Relaxed structures from a DFT study of a Ge dangling bond (backed by three Ge) near the interface of GeO2 on Ge(001)

They can include metastable forms and reference structures, such as a clean host or a free molecule. Learned potentials proposed many of the starting structures, and made any amorphous part.

A reaction's end (Ge124H7O63, net moment 1 μB), relaxed in r2SCAN:
194
Lattice="11.3532 0 0 0 11.3532 0 0.4811 -0.3806 28.5721" pbc="T T T"
O 5.009 4.827 0.109
H 4.363 9.273 0.061
O 5.789 0.556 0.597
O 3.164 2.824 0.822
O 8.579 8.227 0.787
H 11.149 5.419 1.016
Ge 7.212 1.364 1.314
Ge 2.032 7.435 1.278
Ge 9.762 9.472 1.307
Ge 1.972 1.648 1.443
Ge 4.282 4.026 1.513
Ge 10.185 4.352 1.53
Ge 3.868 9.165 1.485
Ge 7.454 7.109 1.659
Ge 8.608 11.187 2.649
Ge 2.946 5.633 2.744
Ge 0.198 8.397 2.651
Ge 3.058 11.176 2.703
Ge 0.184 2.747 2.76
Ge 5.919 2.788 2.83
Ge 5.739 8.352 2.86
Ge 8.748 5.593 3.025
Ge 10.075 1.258 4.09
Ge 1.528 9.876 4.147
Ge 4.495 1.254 4.157
Ge 1.558 4.196 4.194
Ge 7.193 9.857 4.172
Ge 7.266 4.166 4.316
Ge 4.4 6.904 4.277
Ge 10.223 7.044 4.264
Ge 3.028 2.723 5.533
Ge 8.714 2.686 5.602
Ge 2.967 8.42 5.58
Ge 8.685 8.455 5.569
Ge 0.119 11.252 5.591
Ge 5.819 5.542 5.712
Ge 0.208 5.582 5.686
Ge 5.86 11.254 5.659
Ge 1.578 1.33 6.968
Ge 10.11 4.135 7.031
Ge 7.279 7.024 7.011
Ge 4.409 9.819 7.017
Ge 10.076 9.842 7.046
Ge 7.292 1.307 7.061
Ge 4.403 4.099 7.069
Ge 1.614 7.003 7.076
Ge 2.987 -0.094 8.397
Ge 0.19 2.73 8.44
Ge 8.678 5.579 8.411
Ge 5.85 8.417 8.442
Ge 8.685 -0.104 8.495
Ge 5.854 2.709 8.467
Ge 3.018 5.563 8.485
Ge 0.154 8.408 8.452
Ge 7.272 4.176 9.842
Ge 1.6 9.834 9.834
Ge 4.4 1.296 9.852
Ge 10.135 1.317 9.881
Ge 1.585 4.139 9.894
Ge 4.46 6.989 9.882
Ge 10.082 6.975 9.863
Ge 7.247 9.828 9.898
Ge 8.713 2.786 11.244
Ge 0.207 -0.129 11.274
Ge 5.783 -0.116 11.287
Ge 3.022 2.718 11.305
Ge 5.858 5.553 11.297
Ge 11.502 5.564 11.285
Ge 3.03 8.438 11.263
Ge 8.673 8.391 11.299
Ge 7.215 1.392 12.573
Ge 1.599 7.008 12.639
Ge 1.629 1.257 12.72
Ge 4.429 4.157 12.735
Ge 10.11 4.155 12.744
Ge 7.248 6.973 12.73
Ge 10.145 9.804 12.681
Ge 4.392 9.838 12.778
Ge 8.642 -0.04 13.881
Ge 5.865 2.73 14.134
Ge 11.572 2.679 14.089
Ge 2.973 5.604 14.09
Ge 0.247 8.382 14.134
Ge 8.69 5.599 14.158
Ge 5.788 8.373 14.159
Ge 3.001 -0.116 14.284
Ge 7.335 9.874 15.324
Ge 10.068 1.234 15.379
Ge 1.633 4.113 15.492
Ge 7.268 4.167 15.562
Ge 10.195 6.947 15.564
Ge 4.285 7.025 15.623
Ge 4.551 1.279 15.655
Ge 1.575 9.776 15.742
Ge 9.184 8.927 16.569
Ge 10.895 10.752 16.733
Ge 8.931 2.858 16.787
Ge 6.11 -0.145 16.922
Ge 3.35 3.041 16.911
Ge 11.352 5.238 16.9
Ge 5.65 5.459 16.88
O 10.11 4.049 17.325
Ge 2.99 8.413 17.293
O 4.488 4.271 17.532
H 0.591 5.606 18.24
O 6.411 6.434 18.166
O 8.445 8.795 18.189
O 8.393 2.13 18.322
O 10.765 0.123 18.368
O 2.541 2.455 18.377
Ge 4.771 9.765 18.39
O 2.144 7.422 18.585
O 10.72 7.456 19.326
H 7.612 11.013 19.341
O 3.979 11.087 19.267
O 6.708 3.897 19.561
O 5.528 8.741 19.638
Ge 6.377 7.216 19.735
Ge 9.236 8.351 19.679
O 1.137 9.725 19.655
Ge 8.212 3.005 19.821
Ge 0.994 7.986 19.796
Ge 11.094 10.755 19.918
Ge 2.596 2.961 20.047
H 7.239 10.991 19.984
O 9.609 3.989 20.157
O 3.821 4.175 20.306
O 1.094 3.756 20.408
O 7.98 7.43 20.45
O 9.782 9.768 20.561
Ge 5.485 4.421 20.719
Ge 3.956 0.239 20.925
O 5.626 6.15 20.919
O 11.503 0.704 20.966
O 2.834 1.561 21.06
O 8.016 1.945 21.196
Ge 10.945 3.892 21.277
O 5.567 0.73 21.394
O 1.267 7.588 21.477
O 3.488 10.236 21.906
O 10.888 5.431 22.057
Ge 6.547 1.956 22.15
O 5.859 3.567 22.204
Ge 11.23 1.091 22.647
O 10.705 2.751 22.569
O 5.684 8.43 22.587
Ge 0.429 6.726 22.767
O 10.027 0.008 23.242
Ge 4.414 9.508 23.189
O 3.394 2.819 23.596
O 10.453 7.559 23.6
O 1.27 0.965 23.7
O 7.706 6.434 23.7
O 6.959 1.56 23.781
Ge 6.116 7.189 23.776
O 1.704 6.245 23.872
H 3.906 3.541 23.981
O 4.673 6.15 23.954
O 3.217 8.63 24.11
O 5.011 10.833 24.167
Ge 3.182 6.937 24.541
Ge 2.094 2.225 24.592
Ge 9.244 6.733 24.598
O 7.91 10.372 24.628
Ge 6.545 0.116 24.665
Ge 9.513 -0.267 24.897
O 0.992 3.546 24.881
O 10.043 5.249 25.09
O 6.028 8.24 25.188
O 10.476 9.791 25.545
H 9.499 0.981 25.753
O 2.804 1.515 26.023
Ge 11.235 4.314 25.973
O 8.744 7.638 26.027
O 6.406 0.684 26.315
O 3.082 6.7 26.273
Ge 7.101 8.017 26.535
O 1.7 10.187 26.475
O 10.378 3.008 26.785
O 11.802 7.731 26.891
Ge 11.521 9.449 26.876
Ge 2.653 0.15 27.084
O 0.849 5.11 27.206
O 6.401 6.609 27.287
Ge 1.73 6.632 27.416
O 6.919 9.459 27.511
O 4.19 10.764 27.484
Ge 5.932 10.931 27.57
O 8.124 4.354 27.652
Ge 9.358 3.223 28.209
Ge 6.953 5.411 28.443
O 10.803 9.917 28.408
O 1.773 0.652 28.51
O 8.6 1.651 28.512

A reaction's end (Ge124H7O63, net moment 1 μB), relaxed in r2SCAN:
194
Lattice="11.3532 0 0 0 11.3532 0 0.4811 -0.3806 28.5721" pbc="T T T"
O 5.007 4.827 0.107
H 4.357 9.274 0.06
O 5.787 0.565 0.587
O 3.161 2.823 0.82
O 8.576 8.225 0.786
H 11.146 5.421 1.016
Ge 7.211 1.365 1.311
Ge 2.03 7.434 1.281
Ge 9.759 9.47 1.308
Ge 1.969 1.647 1.439
Ge 4.28 4.025 1.511
Ge 10.182 4.353 1.53
Ge 3.865 9.164 1.485
Ge 7.451 7.108 1.658
Ge 8.603 11.186 2.647
Ge 2.943 5.631 2.744
Ge 0.194 8.394 2.652
Ge 3.054 11.175 2.702
Ge 0.181 2.745 2.756
Ge 5.917 2.786 2.829
Ge 5.735 8.351 2.858
Ge 8.743 5.591 3.024
Ge 10.071 1.258 4.088
Ge 1.524 9.875 4.146
Ge 4.49 1.252 4.155
Ge 1.553 4.194 4.192
Ge 7.188 9.856 4.17
Ge 7.261 4.165 4.316
Ge 4.396 6.902 4.276
Ge 10.218 7.043 4.264
Ge 3.023 2.721 5.531
Ge 8.709 2.685 5.601
Ge 2.961 8.418 5.579
Ge 8.679 8.454 5.568
Ge 0.114 11.251 5.589
Ge 5.814 5.54 5.711
Ge 0.203 5.58 5.684
Ge 5.854 11.252 5.658
Ge 1.571 1.329 6.966
Ge 10.104 4.133 7.03
Ge 7.273 7.022 7.009
Ge 4.402 9.817 7.016
Ge 10.069 9.841 7.044
Ge 7.287 1.305 7.058
Ge 4.397 4.097 7.067
Ge 1.608 7 7.074
Ge 2.979 -0.096 8.395
Ge 0.183 2.728 8.438
Ge 8.671 5.577 8.409
Ge 0.146 8.406 8.449
Ge 5.842 8.414 8.44
Ge 8.679 -0.105 8.493
Ge 5.849 2.707 8.464
Ge 3.011 5.559 8.483
Ge 4.393 1.294 9.848
Ge 7.265 4.173 9.839
Ge 1.59 9.832 9.831
Ge 10.127 1.316 9.88
Ge 1.579 4.136 9.893
Ge 4.452 6.984 9.88
Ge 10.074 6.975 9.861
Ge 7.24 9.826 9.895
Ge 8.704 2.785 11.244
Ge 0.198 -0.13 11.273
Ge 5.775 -0.12 11.284
Ge 3.018 2.715 11.304
Ge 5.851 5.547 11.294
Ge 11.494 5.562 11.281
Ge 3.02 8.434 11.257
Ge 8.663 8.39 11.298
Ge 7.202 1.392 12.572
Ge 1.59 7.005 12.635
Ge 1.624 1.252 12.717
Ge 4.425 4.152 12.736
Ge 10.102 4.156 12.742
Ge 7.237 6.967 12.726
Ge 10.132 9.807 12.68
Ge 4.383 9.83 12.77
Ge 8.628 -0.038 13.883
Ge 5.854 2.721 14.143
Ge 11.568 2.68 14.083
Ge 2.967 5.602 14.084
Ge 5.783 8.363 14.148
Ge 11.586 8.383 14.124
Ge 8.679 5.597 14.16
Ge 2.988 -0.121 14.272
Ge 7.32 9.855 15.308
Ge 10.062 1.241 15.373
Ge 1.629 4.114 15.487
Ge 4.519 1.262 15.645
Ge 7.262 4.163 15.569
Ge 4.273 7.018 15.622
Ge 10.185 6.957 15.559
Ge 1.558 9.77 15.73
Ge 9.171 8.935 16.569
Ge 10.887 10.758 16.725
Ge 8.95 2.877 16.788
Ge 6.034 -0.222 16.888
Ge 3.336 3.033 16.914
Ge 11.359 5.259 16.889
Ge 5.64 5.454 16.884
O 10.112 4.082 17.324
Ge 2.961 8.403 17.289
O 4.489 4.251 17.529
H 6.922 0.639 17.785
H 0.6 5.632 18.227
O 6.392 6.428 18.176
O 8.416 8.802 18.181
O 8.465 2.153 18.338
O 10.789 0.146 18.352
O 2.52 2.463 18.383
Ge 4.72 9.728 18.389
O 2.112 7.429 18.588
O 3.977 11.093 19.246
O 10.695 7.482 19.342
O 6.729 3.893 19.559
O 5.501 8.73 19.644
Ge 6.362 7.211 19.745
Ge 9.208 8.38 19.677
O 1.118 9.739 19.676
H 7.349 10.903 19.709
Ge 8.241 3.019 19.83
Ge 0.973 8 19.805
Ge 11.079 10.781 19.909
Ge 2.602 2.956 20.056
O 9.621 4.017 20.186
O 3.84 4.159 20.3
O 1.112 3.762 20.446
O 7.964 7.45 20.455
O 9.735 9.821 20.533
Ge 5.501 4.405 20.72
Ge 3.968 0.23 20.909
O 5.635 6.133 20.932
O 11.49 0.729 20.96
O 2.845 1.551 21.059
O 8.037 1.916 21.17
Ge 10.957 3.899 21.304
O 5.587 0.715 21.357
O 1.262 7.591 21.482
O 3.504 10.221 21.885
Ge 6.57 1.927 22.128
O 10.896 5.433 22.09
O 5.883 3.54 22.195
Ge 11.229 1.093 22.648
O 10.695 2.751 22.587
O 5.696 8.417 22.581
Ge 0.436 6.736 22.782
O 10.039 -0.006 23.24
Ge 4.426 9.5 23.174
O 3.399 2.822 23.593
O 10.459 7.569 23.613
O 1.276 0.967 23.69
O 7.716 6.431 23.708
O 6.985 1.534 23.759
Ge 6.125 7.184 23.78
O 1.713 6.253 23.883
H 3.916 3.536 23.985
O 4.682 6.147 23.965
O 3.229 8.631 24.103
O 5.023 10.83 24.143
Ge 3.193 6.942 24.548
Ge 2.099 2.224 24.587
Ge 9.252 6.735 24.608
O 7.921 10.356 24.631
Ge 6.558 0.101 24.654
Ge 9.522 -0.276 24.896
O 0.997 3.543 24.881
O 10.053 5.254 25.1
O 6.037 8.243 25.186
O 10.484 9.786 25.549
H 9.506 0.977 25.746
O 2.809 1.509 26.015
Ge 11.245 4.312 25.976
O 8.748 7.637 26.037
O 6.409 0.677 26.3
O 3.091 6.713 26.282
Ge 7.104 8.018 26.538
O 1.705 10.179 26.478
O 10.383 3.009 26.786
O 11.803 7.725 26.9
Ge 11.525 9.444 26.882
Ge 2.656 0.147 27.08
O 0.865 5.104 27.207
O 6.399 6.609 27.285
Ge 1.737 6.632 27.421
O 6.919 9.459 27.513
O 4.194 10.763 27.477
O 8.122 4.352 27.649
Ge 5.935 10.933 27.562
Ge 9.359 3.224 28.207
Ge 6.952 5.409 28.44
O 10.805 9.916 28.411
O 1.774 0.653 28.504
O 8.603 1.651 28.511

A reaction's end (Ge124H7O63, net moment 1 μB), relaxed in r2SCAN:
194
Lattice="11.3532 0 0 0 11.3532 0 0.4811 -0.3806 28.5721" pbc="T T T"
O 5.005 4.823 0.11
H 4.351 9.281 0.058
O 5.788 0.561 0.583
O 3.157 2.824 0.823
O 8.575 8.227 0.786
H 11.144 5.424 1.022
Ge 7.208 1.364 1.311
Ge 2.029 7.433 1.278
Ge 9.759 9.471 1.308
Ge 1.966 1.647 1.444
Ge 4.277 4.024 1.514
Ge 10.18 4.355 1.528
Ge 3.861 9.166 1.483
Ge 7.45 7.11 1.658
Ge 8.602 11.187 2.647
Ge 2.941 5.633 2.745
Ge 0.193 8.394 2.651
Ge 3.052 11.175 2.705
Ge 0.177 2.748 2.757
Ge 5.913 2.785 2.83
Ge 5.732 8.354 2.856
Ge 8.741 5.593 3.024
Ge 10.067 1.26 4.088
Ge 1.52 9.877 4.146
Ge 4.487 1.254 4.158
Ge 1.549 4.197 4.193
Ge 7.185 9.859 4.169
Ge 7.257 4.167 4.314
Ge 4.393 6.906 4.275
Ge 10.215 7.045 4.264
Ge 3.019 2.725 5.532
Ge 8.705 2.688 5.6
Ge 2.959 8.421 5.578
Ge 8.676 8.457 5.567
Ge 0.11 11.254 5.588
Ge 5.811 5.545 5.71
Ge 0.2 5.583 5.685
Ge 5.852 11.254 5.658
Ge 1.567 1.333 6.966
Ge 10.099 4.137 7.029
Ge 7.269 7.027 7.009
Ge 4.399 9.821 7.016
Ge 10.066 9.846 7.044
Ge 7.283 1.31 7.058
Ge 4.393 4.103 7.066
Ge 1.605 7.006 7.074
Ge 2.976 -0.091 8.394
Ge 0.178 2.733 8.438
Ge 8.666 5.582 8.408
Ge 0.144 8.412 8.448
Ge 5.839 8.42 8.441
Ge 8.676 -0.099 8.493
Ge 5.844 2.712 8.463
Ge 3.008 5.566 8.483
Ge 4.388 1.301 9.847
Ge 7.259 4.179 9.838
Ge 1.588 9.837 9.831
Ge 10.123 1.323 9.882
Ge 1.572 4.145 9.891
Ge 4.448 6.991 9.882
Ge 10.07 6.98 9.858
Ge 7.236 9.835 9.895
Ge 8.699 2.793 11.244
Ge 0.197 -0.124 11.272
Ge 5.771 -0.109 11.283
Ge 3.01 2.723 11.299
Ge 5.845 5.553 11.296
Ge 11.489 5.571 11.281
Ge 3.017 8.441 11.261
Ge 8.661 8.396 11.293
Ge 7.195 1.404 12.574
Ge 1.582 7.015 12.639
Ge 1.619 1.264 12.717
Ge 4.412 4.159 12.733
Ge 10.097 4.165 12.741
Ge 7.237 6.977 12.723
Ge 10.132 9.81 12.675
Ge 4.379 9.845 12.772
Ge 8.627 -0.033 13.869
Ge 5.84 2.734 14.143
Ge 11.559 2.688 14.081
Ge 2.954 5.607 14.085
Ge 5.773 8.375 14.147
Ge 11.585 8.392 14.134
Ge 8.681 5.613 14.158
Ge 2.993 -0.108 14.28
Ge 7.329 9.868 15.306
Ge 10.054 1.241 15.364
Ge 1.618 4.115 15.492
Ge 7.248 4.186 15.554
Ge 4.265 7.032 15.611
Ge 10.185 6.961 15.573
Ge 4.539 1.267 15.669
Ge 1.563 9.788 15.736
Ge 9.173 8.945 16.572
Ge 10.889 10.773 16.73
Ge 8.908 2.867 16.759
Ge 6.113 -0.171 16.921
Ge 3.327 3.04 16.918
Ge 11.338 5.242 16.902
Ge 5.631 5.481 16.879
O 10.071 4.072 17.298
Ge 2.971 8.415 17.287
O 4.484 4.268 17.505
O 6.328 6.475 18.187
O 8.401 8.834 18.18
O 8.362 2.144 18.291
H 0.56 5.594 18.255
O 10.796 0.171 18.355
O 2.487 2.521 18.395
Ge 4.762 9.749 18.398
O 2.109 7.434 18.575
H 5.533 2.315 18.758
H 5.274 1.628 18.883
O 10.683 7.502 19.315
O 3.936 11.053 19.274
O 6.865 4.045 19.613
Ge 9.204 8.403 19.668
O 5.523 8.764 19.673
O 1.113 9.738 19.669
Ge 8.282 3.007 19.805
Ge 6.361 7.231 19.768
Ge 0.964 8 19.79
Ge 11.085 10.793 19.909
Ge 2.661 2.983 20.071
O 9.75 3.885 20.108
O 3.924 4.17 20.253
O 7.975 7.459 20.452
O 9.726 9.848 20.52
O 1.219 3.813 20.571
Ge 5.563 4.433 20.742
Ge 3.973 0.209 20.933
O 11.529 0.724 20.97
O 5.652 6.162 20.98
O 2.909 1.576 21.071
O 8.034 1.891 21.125
Ge 11.003 3.873 21.319
O 5.61 0.625 21.392
O 1.236 7.575 21.464
O 3.467 10.23 21.927
Ge 6.583 1.883 22.104
O 10.851 5.42 22.073
O 5.891 3.495 22.181
O 10.705 2.733 22.602
O 5.673 8.428 22.59
Ge 11.251 1.079 22.659
Ge 0.407 6.719 22.763
O 10.064 -0.029 23.239
Ge 4.405 9.502 23.202
O 3.41 2.839 23.615
O 10.435 7.559 23.596
O 1.299 0.967 23.701
O 7.008 1.508 23.738
O 7.694 6.421 23.697
Ge 6.104 7.177 23.769
O 4.661 6.137 23.947
O 1.689 6.244 23.863
H 3.929 3.547 24.016
O 3.211 8.62 24.122
O 5.013 10.822 24.179
Ge 3.169 6.924 24.537
Ge 6.563 0.09 24.649
Ge 2.105 2.235 24.599
Ge 9.231 6.725 24.595
O 7.922 10.338 24.621
Ge 9.523 -0.292 24.889
O 0.993 3.547 24.882
O 10.04 5.247 25.087
O 6.017 8.225 25.185
O 10.477 9.771 25.555
H 9.501 0.964 25.733
O 2.805 1.528 26.036
Ge 11.23 4.31 25.971
O 8.733 7.623 26.027
O 6.428 0.676 26.295
O 3.074 6.673 26.267
Ge 7.091 8.01 26.532
O 1.7 10.193 26.471
O 10.371 3.004 26.779
O 0.457 7.729 26.9
Ge 11.529 9.446 26.883
Ge 2.656 0.153 27.084
O 0.836 5.104 27.212
O 6.388 6.607 27.292
Ge 1.73 6.62 27.419
O 6.913 9.455 27.503
O 4.197 10.769 27.47
O 8.119 4.354 27.65
Ge 5.938 10.935 27.555
Ge 9.355 3.224 28.205
Ge 6.948 5.408 28.443
O 10.809 9.917 28.413
O 1.774 0.643 28.513
O 8.601 1.652 28.513

A reaction's end (Ge124H7O63, net moment 1 μB), relaxed in r2SCAN:
194
Lattice="11.3532 0 0 0 11.3532 0 0.4811 -0.3806 28.5721" pbc="T T T"
H 4.346 9.253 0.045
O 5.026 4.79 0.108
O 5.781 0.568 0.584
O 3.171 2.803 0.819
O 8.587 8.211 0.787
H 11.152 5.399 1.013
Ge 7.221 1.353 1.298
Ge 2.039 7.411 1.277
Ge 9.773 9.447 1.328
Ge 1.969 1.629 1.425
Ge 4.291 4 1.513
Ge 10.186 4.331 1.519
Ge 3.867 9.139 1.474
Ge 7.463 7.088 1.654
Ge 8.606 11.169 2.642
Ge 0.183 2.724 2.746
Ge 2.951 5.609 2.739
Ge 0.205 8.363 2.657
Ge 3.055 11.15 2.682
Ge 5.928 2.762 2.827
Ge 5.74 8.33 2.845
Ge 8.75 5.566 3.017
Ge 4.496 1.22 4.136
Ge 10.076 1.237 4.081
Ge 1.533 9.853 4.138
Ge 1.558 4.17 4.181
Ge 7.191 9.834 4.159
Ge 7.268 4.143 4.312
Ge 4.404 6.882 4.268
Ge 10.225 7.013 4.26
Ge 3.031 2.691 5.503
Ge 8.716 2.662 5.595
Ge 2.969 8.396 5.571
Ge 8.684 8.43 5.551
Ge 0.119 11.227 5.578
Ge 5.857 11.225 5.647
Ge 5.819 5.519 5.705
Ge 0.209 5.552 5.678
Ge 1.582 1.307 6.947
Ge 7.293 1.276 7.046
Ge 4.399 4.06 7.044
Ge 10.111 4.109 7.026
Ge 7.283 7.001 7
Ge 4.411 9.791 7.009
Ge 10.073 9.815 7.029
Ge 1.614 6.976 7.063
Ge 0.194 2.701 8.424
Ge 5.857 2.683 8.447
Ge 8.679 5.557 8.403
Ge 0.15 8.383 8.434
Ge 5.849 8.385 8.432
Ge 2.987 11.237 8.379
Ge 3.014 5.519 8.458
Ge 8.687 11.221 8.48
Ge 4.402 1.273 9.834
Ge 7.274 4.145 9.825
Ge 4.457 6.931 9.848
Ge 1.598 9.809 9.809
Ge 10.141 1.289 9.862
Ge 1.577 4.113 9.886
Ge 10.085 6.953 9.857
Ge 7.248 9.802 9.886
Ge 8.727 2.766 11.224
Ge 3.026 8.384 11.204
Ge 5.787 -0.135 11.27
Ge 3.023 2.695 11.29
Ge 5.853 5.509 11.278
Ge 11.498 5.538 11.288
Ge 8.671 8.365 11.292
Ge 0.211 11.202 11.254
Ge 7.222 1.382 12.553
Ge 1.602 6.988 12.626
Ge 1.634 1.233 12.702
Ge 4.421 4.127 12.734
Ge 7.24 6.925 12.706
Ge 4.391 9.769 12.703
Ge 10.147 9.792 12.662
Ge 10.106 4.131 12.757
Ge 8.654 -0.041 13.862
Ge 5.865 2.7 14.129
Ge 11.588 2.659 14.094
Ge 2.996 5.613 14.088
Ge 5.8 8.345 14.107
Ge 11.58 8.355 14.111
Ge 8.65 5.56 14.175
Ge 2.979 11.129 14.191
Ge 7.38 9.797 15.25
Ge 10.067 1.238 15.376
Ge 4.649 1.014 15.457
Ge 1.595 4.176 15.482
Ge 10.154 6.953 15.548
Ge 7.219 4.137 15.616
Ge 4.297 7.048 15.623
Ge 1.55 9.747 15.711
Ge 9.199 8.939 16.569
H 3.926 2.03 16.697
Ge 10.909 10.767 16.73
Ge 8.951 2.873 16.798
Ge 6.116 11.031 16.839
Ge 11.316 5.291 16.878
Ge 5.658 5.534 16.946
Ge 3.158 3.413 17.248
O 10.085 4.104 17.335
Ge 2.959 8.428 17.296
H 6.95 0.631 17.693
O 4.425 4.546 17.788
H 0.569 5.689 18.206
O 6.515 6.504 18.169
O 8.403 8.883 18.171
O 10.904 0.189 18.343
O 8.5 2.133 18.351
Ge 4.745 9.735 18.373
O 2.19 2.953 18.649
O 2.104 7.513 18.633
O 4.053 -0.207 19.203
O 10.698 7.611 19.322
O 6.836 3.922 19.604
O 5.516 8.756 19.647
Ge 9.206 8.489 19.67
Ge 6.41 7.256 19.753
Ge 8.328 2.994 19.852
Ge 0.968 8.081 19.853
O 1.135 9.824 19.852
Ge 11.087 10.88 19.94
O 9.771 3.916 20.196
Ge 2.575 3.049 20.354
O 3.95 4.093 20.5
O 7.996 7.538 20.475
O 9.696 9.951 20.502
Ge 5.62 4.42 20.787
Ge 4.01 0.238 20.884
O 5.693 6.157 20.926
O 11.376 0.876 20.98
O 2.798 1.469 21.042
O 1.244 3.849 21.119
O 8.096 1.872 21.169
O 5.598 0.802 21.331
Ge 10.904 3.914 21.527
O 1.216 7.546 21.497
O 3.573 10.192 21.817
Ge 6.643 1.93 22.146
O 10.712 5.488 22.213
O 6.064 3.584 22.262
O 5.723 8.404 22.588
Ge 11.148 1.12 22.701
O 10.506 2.745 22.762
Ge 11.731 6.754 22.826
Ge 4.44 9.484 23.148
O 10.058 -0.088 23.268
O 3.407 2.816 23.555
O 1.248 1.003 23.67
O 7.712 6.423 23.733
O 10.447 7.629 23.687
O 7.04 1.482 23.764
Ge 6.119 7.169 23.794
H 3.904 3.557 23.923
O 4.663 6.141 23.945
O 1.678 6.261 23.897
O 3.221 8.625 24.058
O 5.02 10.826 24.111
Ge 3.176 6.942 24.532
Ge 2.102 2.24 24.562
Ge 9.24 6.744 24.64
Ge 6.555 0.067 24.655
O 7.905 10.306 24.651
Ge 9.5 -0.314 24.919
O 1.026 3.577 24.871
O 10.058 5.27 25.127
O 6.004 8.222 25.203
O 10.437 9.763 25.624
H 9.47 0.963 25.732
O 2.822 1.508 25.978
Ge 11.256 4.315 25.975
O 8.717 7.617 26.077
O 6.392 0.659 26.293
O 3.092 6.725 26.268
O 1.687 10.201 26.448
Ge 7.072 8.004 26.558
O 10.399 3 26.771
O 0.464 7.725 26.919
Ge 11.535 9.443 26.91
Ge 2.648 0.16 27.058
O 0.878 5.098 27.211
O 6.369 6.596 27.309
Ge 1.75 6.625 27.422
O 6.895 9.45 27.525
O 4.176 10.764 27.478
O 8.132 4.344 27.631
Ge 5.917 10.927 27.566
Ge 9.366 3.211 28.19
Ge 6.959 5.388 28.439
O 1.766 0.678 28.476
O 8.606 1.638 28.491
O 10.857 9.911 28.457
